Relaxed structures: Fm-3m PrH2(111) on Fd-3m Ge(111)

1 cell of PrH2(111) on 1 of Ge(111), with [01-1] along [10-1]; the film is strained by +2.1% and +2.1% in the plane and −0.6% along its normal. The learned potential PET-MAD placed the film on the substrate, for up to three pairs of terminations. DFT then relaxed up to 6 Å on each side of the interface, with the rest of the substrate held and the rest of the film rigid, and the same atoms of each slab alone.

The interface (14 Ge, 9 H and 4 Pr atoms), relaxed in r2SCAN+rVV10:
27
Lattice="4.0008 0 0 -2.0004 3.4648 0 0 0 50.4" pbc="T T F"
H 2.011 1.156 7.645
Ge 2.009 1.157 9.187
Ge 0.008 2.312 9.966
Ge 0.007 2.311 12.411
Ge 0.007 0.001 13.233
Ge 0 0 15.682
Ge 2 1.155 16.499
Ge 2 1.155 18.949
Ge 0 2.31 19.765
Ge 0 2.31 22.215
Ge 0 0 23.032
Ge 3.999 0.001 25.49
Ge 1.997 1.156 26.302
Ge 1.995 1.157 28.745
Ge -0.007 2.313 29.712
H 3.996 0.002 31.967
Pr 1.997 1.157 32.008
H -0.004 2.312 32.989
H 2.002 1.154 34.487
Pr 0.002 2.308 35.359
H -1.999 3.464 36.09
H 0.008 2.306 37.694
Pr -1.993 3.459 38.522
H 2.006 1.151 39.362
H -1.993 3.452 40.987
Pr 2.011 1.149 41.707
H 0.007 2.304 42.596

The strained slab of Fm-3m PrH2(111) alone (8 H and 4 Pr atoms), relaxed in r2SCAN+rVV10:
12
Lattice="4.0008 0 0 -2.0004 3.4648 0 0 0 25.6" pbc="T T F"
H -1.983 3.458 7.243
Pr 2.02 1.147 8.161
H 0.019 2.302 8.799
H 2.018 1.149 10.455
Pr 0.016 2.305 11.23
H -1.984 3.46 12.036
H 0.013 2.309 13.605
Pr -1.987 3.462 14.433
H 2.012 1.154 15.273
H -1.988 3.455 16.898
Pr 2.016 1.152 17.618
H 0.013 2.307 18.506
